Relaxed point defects in ScGeTe3 (P21/m)

Each is one defect in a periodic cell, named by the atoms that it adds and removes. Nearby atoms may have rearranged, and its site needn't be the most stable one. Unless it was free, the lattice is the bulk crystal's, which may come from another functional.

One Ge vacancy (Ge11Sc12Te36), relaxed in r2SCAN+rVV10:
59
Lattice="-6.7659 0 -10.3817 14.6252 0 0.2505 -7.3126 -11.8566 -0.1252" pbc="T T T"
Te -11.263 -10.849 -8.797
Te -7.451 -8.908 -8.785
Te -7.475 -4.947 -8.801
Te -3.956 -10.872 -8.656
Te -3.955 -6.898 -8.668
Te -0.18 -4.927 -8.663
Te -3.933 -2.938 -8.746
Te 3.382 -6.926 -8.566
Te 3.373 -2.982 -8.596
Te -0.158 -0.984 -8.623
Te -0.151 -8.916 -8.549
Te 7.113 -0.993 -8.518
Ge -9.824 -8.888 -7.565
Ge -2.601 -8.878 -7.381
Ge -2.587 -4.888 -7.444
Ge -2.584 -0.978 -7.436
Ge 4.756 -4.947 -7.328
Ge 4.714 -1.025 -7.289
Sc -6.38 -6.902 -6.967
Sc -6.353 -2.96 -6.979
Sc -6.407 -10.874 -6.948
Sc 0.95 -10.957 -6.791
Sc 0.934 -6.854 -6.846
Sc 0.954 -2.996 -6.845
Te -8.851 -10.831 -5.336
Te -1.486 -2.952 -5.266
Te -1.49 -10.886 -5.221
Te -5.147 -8.908 -5.194
Te -1.489 -6.893 -5.244
Te 5.807 -6.916 -5.168
Te -5.177 -4.943 -5.197
Te 2.191 -8.874 -5.14
Te 2.175 -4.941 -5.095
Te 5.842 -2.963 -5.114
Te 2.148 -1.008 -5.012
Te 9.496 -1.05 -4.937
Sc -7.556 -8.869 -3.643
Sc -0.232 -4.913 -3.536
Sc -0.489 -8.882 -3.438
Sc 7.034 -4.956 -3.352
Sc -0.332 -1.005 -3.414
Sc 7.08 -0.962 -3.365
Ge -4.044 -6.948 -3.064
Ge 3.182 -2.953 -3.07
Ge -4.098 -10.907 -2.985
Ge 10.587 -2.895 -2.582
Ge 2.395 -8.75 -2.534
Te -6.546 -10.857 -1.788
Te -2.681 -4.976 -1.777
Te 0.976 -10.783 -1.675
Te -2.785 -8.901 -1.676
Te 0.759 -6.91 -1.652
Te 4.62 -5.302 -1.67
Te 0.858 -2.991 -1.682
Te 8.197 -6.903 -1.579
Te 4.663 -1.022 -1.624
Te 4.771 -8.132 -1.52
Te 8.118 -2.933 -1.528
Te 11.937 -0.958 -1.49
